Relaxed surfaces of MgSiP2 (I-42d)

Miller indices refer to the conventional cell with roughly a = 5.7 Å, c = 10.1 Å. A slab's termination, or an adsorbate's site, needn't be the most stable one. Unless it was free, the lattice is the bulk crystal's, which may come from another functional.

A (110) slab (6 Mg, 12 P and 6 Si atoms), relaxed in r2SCAN:
24
Lattice="6.5064 0 0 -1.473 6.3374 0 0 0 24.782" pbc="T T F"
P -0.617 5.454 6.926
P 3.601 2.623 7.407
Mg 3.091 0.089 7.613
Si 5.613 3.535 7.771
P 0.43 2.402 9.13
Mg -1.434 6.223 9.245
Si 2.577 3.112 9.337
P 2.722 5.346 9.595
P 3.452 2.18 11.211
Mg -0.677 3.082 11.371
Si 1.814 6.277 11.429
P -0.342 5.621 11.494
P 2.911 5.621 13.288
Mg 2.577 3.082 13.411
Si -1.44 6.277 13.353
P 0.199 2.18 13.571
P -0.531 5.346 15.187
Si -0.676 3.112 15.445
Mg 1.82 6.223 15.537
P 3.683 2.402 15.652
Si 2.359 3.535 17.011
Mg 6.344 0.089 17.169
P 0.348 2.623 17.375
P 2.636 5.454 17.856

A (102) slab (12 Mg, 24 P and 12 Si atoms), relaxed in r2SCAN:
48
Lattice="5.7227 0 0 0 15.3242 0 0 0 24.1584" pbc="T T F"
P 4.316 2.143 6.928
P 4.583 5.697 7.137
P 3.905 13.357 7.08
P 4.226 9.268 7.426
Mg 5.406 15.259 7.61
Mg 5.434 11.505 7.683
Si 5.387 3.731 7.799
Si 5.452 7.537 7.958
Mg 2.971 1.691 9.079
Mg 2.946 5.501 9.116
Si 3.011 13.188 9.063
P 1.538 7.585 9.152
Si 2.898 9.411 9.238
P 1.718 11.304 9.218
P 1.29 3.62 9.299
P 1.539 14.919 9.329
P 4.353 13.15 10.916
P 4.62 1.451 11.064
P 4.104 9.159 11.139
Si 0.1 14.85 11.081
Si 0.084 3.365 11.189
P 4.361 5.1 11.222
Mg 0.094 11.074 11.184
Mg 0.041 7.229 11.251
Mg 2.902 1.241 12.907
P 1.499 3.37 12.936
Si 2.945 5.105 12.97
Mg 2.955 12.72 12.974
P 1.242 14.635 13.019
P 1.759 7.018 13.094
Si 2.961 8.944 13.077
P 1.491 10.644 13.242
P 4.401 8.875 14.83
P 4.151 4.85 14.859
P 4.579 12.49 14.941
Si 0.037 14.383 14.92
P 4.399 0.885 15.006
Mg 0.085 2.969 15.043
Mg 0.11 6.779 15.079
Si 0.15 10.606 15.095
Si 2.591 0.933 16.2
Si 2.526 4.738 16.359
Mg 2.544 8.535 16.549
Mg 2.572 12.289 16.475
P 1.364 14.526 16.732
P 1.722 2.773 17.022
P 1.043 10.437 17.079
P 1.455 6.327 17.231

A (103) slab (16 Mg, 32 P and 16 Si atoms), relaxed in r2SCAN with the first 26 atoms held:
64
Lattice="10.3842 0 0 3.1537 11.0023 0 0 0 26.0035" pbc="T T F"
P 5.423 2.911 10.936
P 6.999 8.412 10.936
Mg 7.038 0.959 11.176
Mg 8.615 6.46 11.176
P 9.307 2.051 11.541
P 10.884 7.552 11.541
Mg 1.846 5.424 11.906
Mg 3.423 10.925 11.906
P 2.673 0.722 12.147
P 4.25 6.223 12.147
Si 5.461 4.388 12.637
Si 7.038 9.889 12.637
P 7.596 5.01 13.002
P 9.172 10.511 13.002
Si 9.076 3.351 13.367
Si 10.653 8.853 13.367
P 11.076 4.267 13.857
P 12.653 9.768 13.857
Mg 2.307 2.315 14.097
Mg 3.884 7.816 14.097
P 4.577 3.407 14.462
P 6.153 8.908 14.462
Mg 5.923 1.279 14.827
Mg 7.499 6.78 14.827
P 8.326 2.078 15.068
P 9.903 7.579 15.068
P 5.804 1.907 7.583
P 9.813 1.699 7.837
P 11.682 7.072 8.035
Si 7.723 0.943 8.176
P 5.329 6.429 8.41
Si 9.536 6.8 8.428
Mg 1.342 0.092 8.498
P 4.109 0.7 8.584
Mg 3.076 5.43 8.626
Mg 6.338 4.205 8.927
Mg 8.177 9.249 8.933
P 8.856 4.829 9.124
P 10.469 10.187 9.338
Si 10.138 3.031 9.654
Si 11.9 8.512 9.718
P 1.956 3.568 9.953
P 3.63 9.205 10.046
Si 5.047 7.409 10.35
Si 3.493 1.937 10.433
Si 9.424 0.248 15.561
Si 11.081 5.669 15.659
P 1.175 0.92 15.986
P 2.87 6.361 15.981
Si 4.413 4.701 16.346
Si 5.763 10.24 16.279
P 7.847 10.957 16.658
P 6.462 5.521 16.883
Mg 9.264 8.945 17.029
Mg 8.315 3.645 17.099
Mg 2.745 8.474 17.413
P 11.349 10.531 17.369
Mg 1.55 2.999 17.474
P 10.388 4.948 17.615
Si 6.828 7.564 17.581
Si 5.328 1.658 17.812
P 5.144 8.948 17.98
P 3.99 3.394 18.166
P 7.453 1.425 18.405

A (116) slab (14 Mg, 28 P and 14 Si atoms), relaxed in r2SCAN with the first 24 atoms held:
56
Lattice="8.0931 0 0 0 13.1654 0 0 0 24.1743" pbc="T T F"
Mg 0 3.943 10.292
Si 4.047 3.943 10.292
Mg 2.023 10.526 10.292
Si 6.07 10.526 10.292
P 0.173 6.461 10.617
P 1.85 13.044 10.617
P 3.874 6.143 10.75
P 6.243 12.725 10.75
Si 0 0.212 11.858
Mg 4.047 0.212 11.858
Si 2.023 6.795 11.858
Mg 6.07 6.795 11.858
P 4.219 2.73 12.183
P 5.897 9.313 12.183
P 7.92 2.411 12.316
P 2.196 8.994 12.316
Mg 2.023 3.064 13.424
Si 6.07 3.064 13.424
Mg 0 9.646 13.424
Si 4.047 9.646 13.424
P 1.85 5.582 13.749
P 0.173 12.164 13.749
P 6.243 5.263 13.882
P 3.874 11.846 13.882
P 0.242 0.919 7.237
P 1.781 7.502 7.237
P 3.83 0.553 7.472
Mg 2.51 5.17 7.548
P 6.287 7.136 7.472
Mg 7.606 11.753 7.548
Si 5.234 5.293 7.684
Si 4.883 11.875 7.684
Mg 6.17 1.199 8.51
Mg 3.947 7.782 8.51
Si 1.914 1.017 8.63
Si 0.109 7.6 8.63
P 5.912 3.691 9.105
P 4.204 10.273 9.105
P 2.186 3.246 9.194
P 7.931 9.829 9.194
Si 0.073 5.755 15.019
Mg 4.052 5.952 14.987
Si 1.951 12.338 15.019
Mg 6.064 12.535 14.987
P 5.707 1.926 15.407
P 4.41 8.508 15.407
P 1.971 1.378 15.522
P 0.052 7.961 15.522
Si 3.657 2.621 16.027
Si 6.459 9.204 16.027
Mg 7.985 2.565 16.289
Mg 2.131 9.148 16.289
P 3.053 4.532 16.889
P 7.063 11.115 16.889
P 0.823 4.746 16.957
P 1.2 11.328 16.957
